Relaxed structures from a DFT study of interstitial H in amorphous In-Ga oxide (In:Ga = 1:5)

They can include metastable forms and reference structures, such as a clean host or a free molecule. Learned potentials proposed many of the starting structures, and made any amorphous part.

A periodic cell (Ga60HIn12O108, charge -1), relaxed in r2SCAN:
181
Lattice="12.9771 0 0 0 12.9771 0 0 0 12.9771" pbc="T T T"
Ga 7.91 2.011 0.056
O 6.453 3.219 0.065
O 11.227 5.277 0.13
Ga 11.444 7.2 0.08
Ga 2.625 8.195 0.054
Ga 8.326 9.346 0.11
O 12.366 10.037 0.127
O 4.155 4.36 0.19
O 11.964 2.415 0.295
Ga 12.829 4.119 0.456
In 10.833 11.389 0.499
O 1.536 3.143 0.705
Ga 4.958 5.947 0.657
O 2.18 12.681 0.695
O 8.364 5.687 0.77
O 9.428 2.757 0.943
O 3.244 6.671 0.88
O 10.005 8.045 0.873
O 5.028 12.194 0.897
Ga 2.441 4.882 0.972
Ga 9.793 4.561 1.116
O 3.994 1.682 1.193
In 7.309 12.075 1.179
O 12.722 7.635 1.355
O 7.493 8.159 1.361
O 2.018 9.378 1.378
Ga 5.569 2.55 1.54
O 8.964 10.601 1.515
O 6.986 1.236 1.739
Ga 10.93 1.721 1.684
O 4.78 9.476 1.666
Ga 0.109 9.514 1.821
Ga 2.492 2.371 2.033
Ga 8.97 7.02 2.031
O 10.774 12.884 2.013
O 12.938 4.831 2.224
O 5.601 6.398 2.299
Ga 5.978 8.265 2.333
O 0.293 11.465 2.414
Ga 1.809 12.412 2.449
O 3.046 4.072 2.635
Ga 3.251 9.654 2.691
Ga 4.858 12.313 2.75
O 9.847 5.397 2.804
Ga 0.11 6.634 2.839
O 6.16 3.576 2.935
O 11.249 10.165 3.005
O 6.512 11.518 3.047
Ga 9.468 9.788 3.142
O 3.249 11.464 3.178
O 1.816 1.135 3.28
O 11.655 2.259 3.278
O 1.889 6.428 3.383
Ga 11.746 11.944 3.446
O 9.063 8.029 3.62
O 0.529 8.69 3.563
Ga 5.844 5.192 3.713
O 4.988 0.838 3.762
In 7.09 1.869 3.871
O 9.003 2.581 3.861
In 12.426 4.046 4.099
O 6.246 8.566 4.1
O 3.522 8.65 4.196
Ga 2.638 4.932 4.287
O 7.395 5.874 4.514
O 12.251 6.159 4.47
O 8.805 10.642 4.64
Ga 10.43 1.776 4.738
In 9.182 4.67 4.691
O 1.381 3.587 4.821
O 4.432 5.179 4.849
Ga 1.992 7.703 4.756
Ga 7.168 11.486 4.78
O 10.882 12.945 4.776
Ga 7.675 7.682 4.865
Ga 12.805 9.557 5.026
Ga 1.549 1.756 5.068
O 12.839 11.373 5.081
O 7.519 0.286 5.186
Ga 4.912 9.111 5.435
O 10.93 3.521 5.507
Ga 4.76 1.092 5.558
O 5.859 2.557 5.569
O 5.835 10.711 5.74
O 2.302 6.151 5.875
O 0.073 1.241 6.015
O 11.441 8.724 6.011
O 2.995 1.336 6.103
Ga 11.664 6.85 6.078
O 1.198 8.747 6.061
O 8.375 3.709 6.335
Ga 11.898 12.463 6.304
O 8.104 8.461 6.428
O 10.091 5.979 6.47
O 5.444 7.708 6.573
O 3.623 9.995 6.615
In 9.348 10.045 6.628
O 9.893 1.385 6.689
In 4.324 6.006 6.82
Ga 8.233 0.601 6.881
O 4.989 0.027 7.021
Ga 6.755 3.234 6.995
Ga 10.048 3.175 7.233
O 10.961 11.073 7.224
O 8.178 11.815 7.323
Ga 4.731 11.229 7.392
O 12.76 6.43 7.497
Ga 2.268 9.306 7.617
Ga 1.562 6.04 7.699
O 5.75 4.597 7.76
H 0.953 10.441 7.782
Ga 0.066 1.643 7.857
Ga 3.333 0.812 7.974
O 7.309 1.754 8.043
O 3.024 4.793 8.012
O 2.632 7.503 8.108
In 6.832 8.36 8.135
In 12.184 9.611 8.054
O 12.388 12.907 8.08
O 11.836 3.016 8.153
Ga 9.776 6.062 8.309
O 1.768 1.798 8.576
O 8.126 6.716 8.623
O 5.864 10.308 8.553
O 4.534 1.996 8.739
O 9.246 4.052 8.699
O 10.759 7.998 8.712
O 3.326 12.082 8.703
O 8.503 9.7 8.934
Ga 7.423 11.193 8.874
Ga 4.071 3.738 9.08
In 6.781 5.42 9.449
Ga 12.258 7.02 9.539
O 5.671 7.234 9.498
O 0.344 8.588 9.479
O 2.917 9.508 9.479
O 11.117 5.565 9.611
O 0.99 6.095 9.704
Ga 11.874 3.901 9.78
Ga 11.878 12.42 9.795
In 6.303 1.405 9.895
Ga 2.108 7.836 9.989
O 11.677 10.571 10.052
O 7.373 12.477 10.159
O 5.565 3.919 10.272
Ga 2.877 11.154 10.261
O 12.844 1.034 10.393
Ga 1.585 2.125 10.438
In 9.887 9.032 10.397
O 10.352 0.24 10.547
Ga 9.022 3.513 10.466
O 3.006 3.548 10.698
O 0.466 3.631 10.686
O 10.715 3.035 10.949
O 3.223 6.534 10.892
Ga 1.84 5.056 10.992
O 8.206 5.095 10.986
O 1.142 11.216 11.043
O 7.973 2.143 11.074
Ga 4.812 7.452 11.055
Ga 8.866 12.401 11.241
Ga 0.005 9.595 11.303
O 11.599 7.938 11.35
O 2.29 0.803 11.48
O 5.024 1.403 11.607
O 8.369 8.123 11.618
Ga 11.521 1.471 11.655
O 1.407 8.385 11.722
O 4.014 11.56 11.669
Ga 4.885 3.257 11.864
O 9.47 10.677 11.857
O 4.23 8.821 12.148
Ga 7.859 6.448 12.178
O 5.969 6.515 12.222
Ga 0.975 12.645 12.236
O 12.13 12.815 12.543
Ga 3.827 0.29 12.635
O 1.113 5.394 12.679
O 6.828 10.497 12.775
O 8.569 0.204 12.881
Ga 4.983 10.435 12.855

A periodic cell (Ga60HIn12O108, charge -1), relaxed in HSE06:
181
Lattice="12.9771 0 0 0 12.9771 0 0 0 12.9771" pbc="T T T"
Ga 7.913 2.013 0.058
O 6.451 3.203 0.075
Ga 11.438 7.206 0.091
Ga 2.623 8.197 0.058
Ga 8.322 9.346 0.118
O 12.372 10.042 0.133
O 4.159 4.36 0.179
O 11.224 5.282 0.152
O 11.954 2.427 0.285
Ga 12.824 4.124 0.474
In 10.845 11.384 0.505
O 1.525 3.142 0.727
Ga 4.948 5.949 0.657
O 2.176 12.689 0.693
O 8.371 5.695 0.755
O 9.428 2.759 0.944
O 3.235 6.662 0.869
O 10.001 8.046 0.883
O 5.029 12.199 0.89
Ga 2.445 4.867 0.955
Ga 9.785 4.564 1.123
O 3.996 1.683 1.196
In 7.303 12.071 1.173
O 12.711 7.635 1.368
O 7.492 8.162 1.371
O 2.019 9.363 1.395
O 8.954 10.608 1.509
Ga 5.576 2.533 1.55
Ga 10.937 1.72 1.675
O 4.782 9.472 1.666
O 6.988 1.23 1.753
Ga 0.107 9.511 1.829
Ga 2.498 2.373 2.037
Ga 8.965 7.022 2.031
O 10.788 12.887 2.001
O 12.93 4.838 2.235
O 5.596 6.397 2.295
Ga 5.976 8.264 2.339
O 0.304 11.463 2.429
Ga 1.812 12.417 2.443
O 3.043 4.077 2.626
Ga 3.259 9.662 2.69
Ga 4.86 12.324 2.739
O 9.812 5.397 2.808
O 6.156 3.566 2.941
Ga 0.109 6.64 2.853
O 11.235 10.185 2.959
O 6.508 11.526 3.036
Ga 9.464 9.794 3.13
O 3.255 11.471 3.159
O 1.826 1.137 3.281
O 11.637 2.277 3.268
O 1.886 6.429 3.397
Ga 11.75 11.938 3.441
O 9.056 8.041 3.614
O 0.512 8.684 3.57
Ga 5.856 5.191 3.703
O 4.993 0.834 3.768
In 7.091 1.861 3.874
O 8.989 2.583 3.879
In 12.431 4.043 4.098
O 6.24 8.549 4.108
O 3.527 8.663 4.196
Ga 2.642 4.93 4.278
O 7.399 5.877 4.514
O 12.251 6.144 4.474
O 8.797 10.643 4.632
Ga 10.426 1.778 4.731
In 9.179 4.665 4.695
O 1.384 3.585 4.805
O 4.44 5.163 4.833
Ga 2.016 7.698 4.759
Ga 7.157 11.484 4.765
O 10.905 12.957 4.768
Ga 7.683 7.686 4.863
Ga 1.563 1.758 5.069
Ga 12.831 9.542 5.052
O 12.825 11.353 5.079
O 7.513 0.276 5.186
Ga 4.914 9.105 5.447
O 10.932 3.518 5.496
Ga 4.766 1.097 5.559
O 5.881 2.546 5.574
O 5.833 10.707 5.731
O 2.335 6.152 5.878
O 0.101 1.224 6.016
O 11.474 8.705 6.028
O 3.01 1.357 6.105
Ga 11.679 6.836 6.086
O 1.232 8.743 6.055
O 8.385 3.723 6.343
Ga 11.899 12.446 6.298
O 8.098 8.48 6.425
O 10.106 5.972 6.475
O 5.432 7.7 6.59
O 3.629 9.993 6.625
In 9.326 10.068 6.622
O 9.875 1.389 6.671
In 4.348 5.973 6.794
Ga 8.225 0.598 6.878
O 4.977 0.022 7.014
Ga 6.77 3.234 6.996
Ga 10.055 3.169 7.223
O 10.958 11.051 7.205
O 8.186 11.818 7.339
Ga 4.733 11.228 7.392
O 12.779 6.42 7.496
Ga 2.273 9.302 7.623
Ga 1.581 6.051 7.7
Ga 0.067 1.629 7.85
O 5.77 4.597 7.754
H 0.921 10.425 7.766
Ga 3.342 0.813 7.974
O 7.304 1.749 8.041
O 3.048 4.807 8.013
O 11.838 3.002 8.141
O 2.621 7.515 8.127
In 6.839 8.356 8.134
In 12.165 9.6 8.067
O 12.355 12.909 8.072
Ga 9.771 6.044 8.305
O 5.877 10.308 8.537
O 1.765 1.777 8.574
O 8.117 6.697 8.591
O 4.539 1.996 8.749
O 9.269 4.042 8.697
O 10.76 8.002 8.733
O 3.33 12.085 8.706
Ga 7.427 11.186 8.883
O 8.499 9.694 8.951
Ga 4.061 3.733 9.092
In 6.766 5.434 9.443
Ga 12.257 7.02 9.543
O 5.705 7.257 9.53
O 0.331 8.593 9.495
O 2.898 9.519 9.482
O 11.122 5.563 9.595
O 0.989 6.104 9.709
Ga 11.864 3.893 9.762
Ga 11.865 12.423 9.79
In 6.309 1.399 9.897
Ga 2.098 7.844 9.996
O 11.677 10.579 10.052
O 7.382 12.479 10.156
O 5.546 3.949 10.274
Ga 2.871 11.161 10.261
O 12.84 1.022 10.388
Ga 1.58 2.124 10.428
In 9.89 9.033 10.408
Ga 9.019 3.521 10.46
O 10.351 0.239 10.562
O 0.46 3.625 10.653
O 2.988 3.551 10.685
O 10.71 3.031 10.936
O 3.218 6.547 10.891
Ga 1.827 5.053 10.982
O 8.194 5.107 10.966
O 7.958 2.166 11.071
Ga 4.805 7.455 11.063
O 1.144 11.219 11.052
Ga 8.867 12.396 11.249
Ga 0.007 9.599 11.306
O 11.591 7.941 11.363
O 2.279 0.814 11.485
O 5.018 1.411 11.595
Ga 11.527 1.474 11.648
O 8.383 8.126 11.631
O 1.407 8.393 11.729
O 4.009 11.565 11.669
Ga 4.905 3.26 11.866
O 9.477 10.684 11.866
O 5.965 6.526 12.234
Ga 7.853 6.452 12.171
O 4.226 8.826 12.155
Ga 0.972 12.648 12.234
O 12.132 12.824 12.55
Ga 3.821 0.294 12.627
O 1.113 5.37 12.672
O 6.825 10.497 12.779
O 8.535 0.209 12.873
Ga 4.982 10.439 12.852

A periodic cell (Ga60HIn12O108, charge -1), relaxed in r2SCAN:
181
Lattice="12.9771 0 0 0 12.9771 0 0 0 12.9771" pbc="T T T"
Ga 7.917 2.008 0.044
O 6.46 3.209 0.056
Ga 11.462 7.241 0.124
Ga 2.627 8.191 0.063
Ga 8.295 9.342 0.11
O 12.365 9.963 0.131
O 4.17 4.353 0.174
O 11.26 5.299 0.151
O 11.963 2.376 0.286
Ga 12.838 4.066 0.41
In 10.853 11.332 0.543
O 1.557 3.108 0.648
Ga 4.96 5.946 0.649
O 2.187 12.702 0.7
O 8.37 5.679 0.759
O 9.431 2.765 0.932
Ga 2.46 4.85 0.935
O 3.24 6.651 0.871
O 9.986 8.051 0.866
O 5.005 12.181 0.912
Ga 9.812 4.567 1.109
O 3.999 1.68 1.179
In 7.288 12.073 1.169
O 1.992 9.383 1.34
O 7.472 8.15 1.367
Ga 5.576 2.536 1.528
O 12.664 7.662 1.523
O 8.92 10.595 1.504
O 6.986 1.226 1.738
Ga 10.908 1.71 1.679
O 4.706 9.466 1.704
Ga 0.1 9.564 1.91
Ga 2.483 2.344 2.006
Ga 8.957 7.013 2.022
O 10.717 12.886 1.998
O 12.917 4.681 2.216
O 5.598 6.397 2.29
Ga 5.945 8.276 2.331
O 0.239 11.553 2.308
Ga 1.794 12.406 2.45
O 3.025 4.051 2.608
Ga 3.13 9.607 2.749
O 9.853 5.401 2.794
Ga 0.079 6.436 2.785
O 11.244 10.202 2.823
Ga 4.823 12.258 2.762
O 6.163 3.561 2.922
O 6.488 11.483 3.027
Ga 9.487 9.771 3.099
O 3.204 11.433 3.204
O 1.82 1.127 3.275
O 11.632 2.211 3.287
O 1.851 6.391 3.349
Ga 11.723 11.957 3.427
O 9.103 8.021 3.609
Ga 5.88 5.188 3.684
O 0.869 9.082 3.69
O 4.978 0.792 3.766
In 7.078 1.85 3.861
O 8.98 2.589 3.862
In 12.442 3.949 4.143
O 6.29 8.551 4.091
O 3.581 8.544 4.189
Ga 2.657 4.886 4.27
O 12.274 6.083 4.445
O 7.423 5.871 4.493
O 8.811 10.636 4.592
Ga 10.384 1.75 4.735
In 9.206 4.672 4.69
Ga 2.009 7.645 4.701
Ga 7.168 11.471 4.734
O 1.408 3.542 4.821
O 4.463 5.135 4.808
O 10.8 12.924 4.771
Ga 7.723 7.675 4.851
O 12.828 11.499 4.984
Ga 1.554 1.708 5.07
O 7.515 0.262 5.174
Ga 0.189 9.727 5.311
Ga 4.957 9.042 5.415
O 10.915 3.493 5.516
Ga 4.759 1.062 5.558
O 5.858 2.526 5.566
O 5.859 10.672 5.715
O 2.355 6.054 5.853
H 1.26 8.225 5.938
O 0.05 1.26 6.007
Ga 11.726 6.867 6.027
O 11.678 8.726 5.96
O 2.993 1.281 6.108
O 8.38 3.726 6.337
Ga 11.875 12.47 6.279
O 10.132 6.019 6.433
O 8.134 8.464 6.417
O 5.48 7.653 6.57
O 3.662 9.925 6.58
In 9.294 10.108 6.6
O 9.865 1.369 6.696
In 4.359 5.941 6.778
Ga 8.209 0.584 6.88
Ga 6.766 3.219 6.979
O 4.998 12.973 7.023
O 0.88 10.108 7.086
Ga 10.041 3.15 7.241
O 10.934 11.068 7.179
Ga 4.778 11.191 7.325
O 8.132 11.806 7.34
O 12.801 6.439 7.466
Ga 1.585 6.009 7.672
Ga 2.412 9.327 7.745
O 5.754 4.565 7.751
Ga 0.059 1.622 7.857
Ga 3.32 0.764 7.979
O 7.3 1.744 8.037
O 3.043 4.788 8.031
O 2.61 7.505 8.087
In 6.859 8.329 8.128
In 12.091 9.574 8.071
O 12.36 12.894 8.065
O 11.833 2.998 8.154
Ga 9.805 6.071 8.275
O 5.859 10.272 8.534
O 1.762 1.772 8.574
O 8.131 6.675 8.577
O 4.518 1.954 8.744
O 9.259 4.042 8.697
O 10.743 7.964 8.733
O 3.293 12.02 8.675
O 8.499 9.685 8.948
Ga 7.403 11.165 8.903
Ga 4.066 3.7 9.083
In 6.786 5.398 9.436
O 5.692 7.221 9.501
O 0.348 8.61 9.493
O 2.942 9.487 9.545
O 11.139 5.552 9.581
Ga 12.268 7.018 9.564
O 0.992 6.087 9.703
Ga 11.873 3.882 9.778
Ga 11.858 12.411 9.782
In 6.304 1.391 9.894
Ga 2.084 7.797 10.005
O 11.661 10.564 10.043
O 7.365 12.46 10.17
O 5.57 3.889 10.258
Ga 2.881 11.167 10.284
O 12.829 1.023 10.38
Ga 1.576 2.099 10.439
In 9.881 9.024 10.423
O 10.335 0.236 10.535
Ga 9.028 3.507 10.46
O 3.002 3.523 10.699
O 0.464 3.617 10.695
O 3.233 6.506 10.871
O 10.717 3.029 10.96
Ga 1.843 5.037 10.987
O 8.209 5.091 10.975
Ga 4.813 7.441 11.048
O 7.974 2.142 11.061
O 1.148 11.185 11.062
Ga 8.867 12.381 11.25
Ga 0.017 9.576 11.315
O 11.604 7.912 11.362
O 2.286 0.758 11.452
O 5.025 1.386 11.607
Ga 11.507 1.439 11.649
O 8.351 8.117 11.617
O 1.398 8.331 11.734
O 4.019 11.549 11.682
Ga 4.895 3.24 11.858
O 9.463 10.662 11.866
Ga 7.857 6.437 12.17
O 5.97 6.499 12.212
O 4.231 8.798 12.158
Ga 0.969 12.62 12.252
O 12.117 12.769 12.52
Ga 3.825 0.281 12.64
O 1.11 5.381 12.68
O 6.795 10.482 12.779
O 8.543 0.203 12.869
Ga 4.952 10.414 12.895

A periodic cell (Ga60HIn12O108, charge -1), relaxed in HSE06:
181
Lattice="12.9771 0 0 0 12.9771 0 0 0 12.9771" pbc="T T T"
Ga 7.922 2.009 0.044
O 6.461 3.192 0.065
Ga 11.455 7.234 0.142
Ga 2.629 8.192 0.064
Ga 8.299 9.341 0.121
O 12.374 9.97 0.138
O 4.175 4.351 0.163
O 11.256 5.297 0.176
O 11.953 2.388 0.277
Ga 12.836 4.066 0.43
In 10.869 11.332 0.546
Ga 4.952 5.946 0.647
O 1.55 3.104 0.666
O 8.38 5.687 0.745
O 2.182 12.708 0.688
O 9.432 2.763 0.936
Ga 2.464 4.835 0.92
O 3.234 6.641 0.856
O 9.987 8.051 0.884
O 5.013 12.186 0.898
Ga 9.803 4.566 1.118
O 4.005 1.677 1.182
In 7.29 12.068 1.165
O 7.477 8.152 1.375
O 1.999 9.36 1.368
Ga 5.585 2.518 1.537
O 12.661 7.657 1.527
O 8.92 10.6 1.501
Ga 10.918 1.706 1.671
O 4.729 9.462 1.692
O 6.991 1.217 1.751
Ga 0.105 9.553 1.923
Ga 2.493 2.348 2.01
Ga 8.955 7.013 2.025
O 10.739 12.884 1.991
O 12.916 4.687 2.223
O 5.597 6.393 2.284
Ga 5.952 8.268 2.335
O 0.255 11.538 2.333
Ga 1.798 12.411 2.436
O 3.025 4.056 2.598
Ga 3.174 9.625 2.731
Ga 4.83 12.284 2.744
O 9.817 5.398 2.8
Ga 0.082 6.441 2.794
O 11.234 10.212 2.816
O 6.163 3.551 2.924
O 6.485 11.496 3.017
Ga 9.482 9.776 3.096
O 3.218 11.446 3.174
O 1.831 1.128 3.271
O 11.616 2.228 3.278
O 1.85 6.392 3.357
Ga 11.728 11.951 3.429
O 9.089 8.032 3.607
Ga 5.89 5.184 3.674
O 0.814 9.037 3.707
O 4.984 0.797 3.769
In 7.083 1.846 3.864
O 8.97 2.591 3.881
In 12.445 3.946 4.14
O 6.275 8.531 4.098
O 3.571 8.578 4.189
Ga 2.66 4.893 4.261
O 12.263 6.066 4.436
O 7.424 5.873 4.495
O 8.798 10.636 4.59
Ga 10.382 1.755 4.732
In 9.203 4.67 4.698
Ga 2.012 7.66 4.692
Ga 7.155 11.47 4.723
O 1.411 3.544 4.802
O 4.472 5.118 4.792
O 10.82 12.935 4.768
Ga 7.722 7.678 4.852
O 12.807 11.471 4.99
Ga 1.569 1.715 5.066
O 7.504 0.255 5.176
Ga 0.164 9.704 5.323
Ga 4.95 9.038 5.427
O 10.918 3.492 5.506
Ga 4.766 1.07 5.558
O 5.88 2.519 5.57
O 5.851 10.669 5.707
O 2.389 6.066 5.846
O 0.079 1.244 6.001
Ga 11.741 6.834 6.033
H 1.278 8.218 5.954
O 11.685 8.689 5.987
O 3.008 1.306 6.107
O 8.388 3.736 6.345
Ga 11.87 12.447 6.277
O 10.138 6.011 6.441
O 8.12 8.483 6.415
O 5.461 7.649 6.586
O 3.661 9.926 6.591
In 9.272 10.125 6.595
O 9.846 1.377 6.68
In 4.379 5.913 6.75
Ga 8.2 0.584 6.876
Ga 6.778 3.221 6.981
O 4.986 12.97 7.013
O 0.86 10.092 7.093
Ga 10.046 3.15 7.233
O 10.935 11.032 7.166
Ga 4.779 11.191 7.324
O 12.814 6.379 7.448
O 8.142 11.811 7.354
O 5.771 4.568 7.746
Ga 1.598 6.021 7.656
Ga 2.401 9.334 7.745
Ga 0.059 1.613 7.838
Ga 3.331 0.768 7.976
O 7.292 1.739 8.037
O 3.062 4.808 8.03
O 11.834 2.983 8.141
O 2.581 7.522 8.102
In 6.861 8.326 8.128
In 12.08 9.545 8.076
O 12.319 12.905 8.054
Ga 9.81 6.072 8.277
O 5.87 10.274 8.519
O 1.757 1.752 8.567
O 8.127 6.664 8.553
O 4.522 1.96 8.75
O 9.278 4.034 8.695
O 3.302 12.029 8.678
O 10.744 7.957 8.768
Ga 7.407 11.162 8.908
O 8.494 9.682 8.964
Ga 4.06 3.704 9.089
In 6.779 5.412 9.428
O 5.724 7.241 9.53
O 0.326 8.614 9.517
O 2.921 9.499 9.544
O 11.14 5.548 9.579
Ga 12.251 7.023 9.642
O 0.977 6.107 9.723
Ga 11.865 3.875 9.756
Ga 11.844 12.412 9.773
In 6.311 1.388 9.895
Ga 2.069 7.804 10.007
O 11.662 10.571 10.042
O 7.374 12.462 10.167
O 5.554 3.92 10.258
Ga 2.881 11.174 10.28
O 12.833 0.999 10.384
Ga 1.577 2.102 10.421
In 9.88 9.034 10.433
Ga 9.028 3.515 10.454
O 10.336 0.231 10.551
O 2.986 3.532 10.68
O 0.46 3.609 10.657
O 10.716 3.021 10.943
O 3.227 6.521 10.867
Ga 1.829 5.035 10.974
O 8.197 5.099 10.958
O 7.963 2.162 11.06
Ga 4.806 7.442 11.053
O 1.155 11.197 11.067
Ga 0.029 9.597 11.321
Ga 8.868 12.378 11.257
O 11.592 7.902 11.383
O 2.284 0.776 11.454
O 5.023 1.397 11.593
Ga 11.514 1.441 11.642
O 8.371 8.12 11.633
O 1.4 8.346 11.74
O 4.02 11.555 11.677
Ga 4.918 3.245 11.857
O 9.474 10.67 11.874
Ga 7.853 6.44 12.162
O 5.967 6.513 12.223
O 4.229 8.805 12.159
Ga 0.966 12.638 12.239
O 12.122 12.783 12.537
Ga 3.823 0.286 12.628
O 1.11 5.355 12.673
O 6.803 10.484 12.78
O 8.517 0.206 12.864
Ga 4.962 10.42 12.88
